Relaxed structures: P4/nmm BiOCl(001) on I41/amd TiO2(112)

2 cells of BiOCl(001) on 1 of TiO2(112), with [1-10] along [1-10]; the film is strained by −0.8% and −2.8% in the plane and +2.8% along its normal. The learned potential PET-MAD placed the film on the substrate, for up to three pairs of terminations. DFT then relaxed up to 6 Å on each side of the interface, with the rest of the substrate held and the rest of the film rigid, and the same atoms of each slab alone.

The interface (12 Bi, 12 Cl, 44 O and 16 Ti atoms), relaxed in r2SCAN+rVV10:
84
Lattice="5.3533 0 0 0 5.4594 0 0 0 53.76" pbc="T T F"
O 5.276 2.22 6.901
O 4.09 4.95 6.903
Ti 4.228 1.005 7.888
Ti 5.136 3.733 7.888
O 0.067 0.151 8.882
O 3.947 2.88 8.883
O 2.679 0.786 9.143
O 1.334 3.515 9.145
Ti 2.595 2.453 10.171
Ti 1.419 5.182 10.167
O 1.326 1.464 11.136
O 2.688 4.193 11.137
O 3.99 2.121 11.521
O 0.023 4.851 11.52
Ti 0 1.102 12.482
Ti 4.015 3.832 12.482
O 4.015 0.102 13.455
O 0 2.831 13.455
O 1.338 0.79 13.842
O 2.677 3.52 13.842
Ti 1.338 2.519 14.815
Ti 2.677 5.249 14.815
O 2.677 1.519 15.788
O 1.338 4.249 15.788
O 0 2.208 16.175
O 4.015 4.937 16.175
Ti 4.015 1.207 17.148
Ti 0 3.937 17.148
O 0 0.207 18.121
O 4.015 2.937 18.121
O 2.677 0.895 18.508
O 1.338 3.625 18.508
Ti 2.677 2.625 19.481
Ti 1.338 5.354 19.481
O 1.312 1.618 20.441
O 2.702 4.347 20.441
O 4.001 2.272 20.837
O 0.014 5.002 20.837
Ti 5.3 1.295 21.8
Ti 4.069 4.024 21.799
O 4.055 0.224 22.836
O 5.314 2.954 22.835
O 1.333 0.933 23.075
O 2.684 3.663 23.076
Ti 2.525 0.067 24.082
Ti 1.491 2.796 24.081
O 2.762 1.644 24.965
O 1.252 4.373 24.964
Cl 0.428 1.83 26.444
Cl 3.586 4.559 26.444
Bi 3.328 1.819 27.809
Bi 0.685 4.549 27.807
O 2.007 0.46 29.11
O 4.687 0.464 29.07
O 2.005 3.191 29.11
O 4.681 3.196 29.07
Bi 0.666 1.825 30.367
Bi 3.347 4.555 30.368
Cl 3.345 1.828 31.736
Cl 0.668 4.558 31.736
Cl 0.667 1.83 33.991
Cl 3.344 4.56 33.991
Bi 3.341 1.83 35.359
Bi 0.664 4.56 35.359
O 2.003 0.463 36.642
O 4.679 0.464 36.644
O 2.002 3.194 36.644
O 4.68 3.193 36.642
Bi 0.668 1.83 37.927
Bi 3.345 4.559 37.927
Cl 3.345 1.828 39.295
Cl 0.668 4.558 39.295
Cl 0.667 1.83 41.549
Cl 3.344 4.56 41.549
Bi 3.341 1.837 42.922
Bi 0.665 4.567 42.922
O 2.005 0.47 44.199
O 4.682 0.471 44.198
O 2.006 3.201 44.198
O 4.682 3.2 44.199
Bi 0.67 1.835 45.476
Bi 3.347 4.564 45.476
Cl 3.351 1.833 46.883
Cl 0.674 4.563 46.883

The strained slab of P4/nmm BiOCl(001) alone (12 Bi, 12 Cl and 12 O atoms), relaxed in r2SCAN+rVV10:
36
Lattice="5.3533 0 0 0 5.4594 0 0 0 33.6" pbc="T T F"
Cl 0.668 1.825 6.559
Cl 3.345 4.554 6.559
Bi 3.345 1.824 7.965
Bi 0.667 4.554 7.966
O 2.006 0.46 9.244
O 4.681 0.459 9.246
O 2.004 3.188 9.245
O 4.682 3.189 9.244
Bi 0.665 1.827 10.521
Bi 3.342 4.556 10.521
Cl 3.346 1.822 11.895
Cl 0.67 4.551 11.895
Cl 0.669 1.824 14.149
Cl 3.345 4.554 14.149
Bi 3.342 1.824 15.517
Bi 0.666 4.553 15.517
O 2.005 0.456 16.8
O 4.681 0.458 16.802
O 2.004 3.187 16.802
O 4.681 3.186 16.8
Bi 0.67 1.823 18.085
Bi 3.347 4.553 18.085
Cl 3.346 1.822 19.453
Cl 0.67 4.551 19.453
Cl 0.669 1.824 21.708
Cl 3.345 4.554 21.708
Bi 3.343 1.831 23.08
Bi 0.666 4.56 23.08
O 2.007 0.463 24.357
O 4.684 0.464 24.356
O 2.007 3.194 24.356
O 4.684 3.193 24.357
Bi 0.672 1.828 25.634
Bi 3.349 4.558 25.634
Cl 3.353 1.827 27.041
Cl 0.676 4.556 27.041
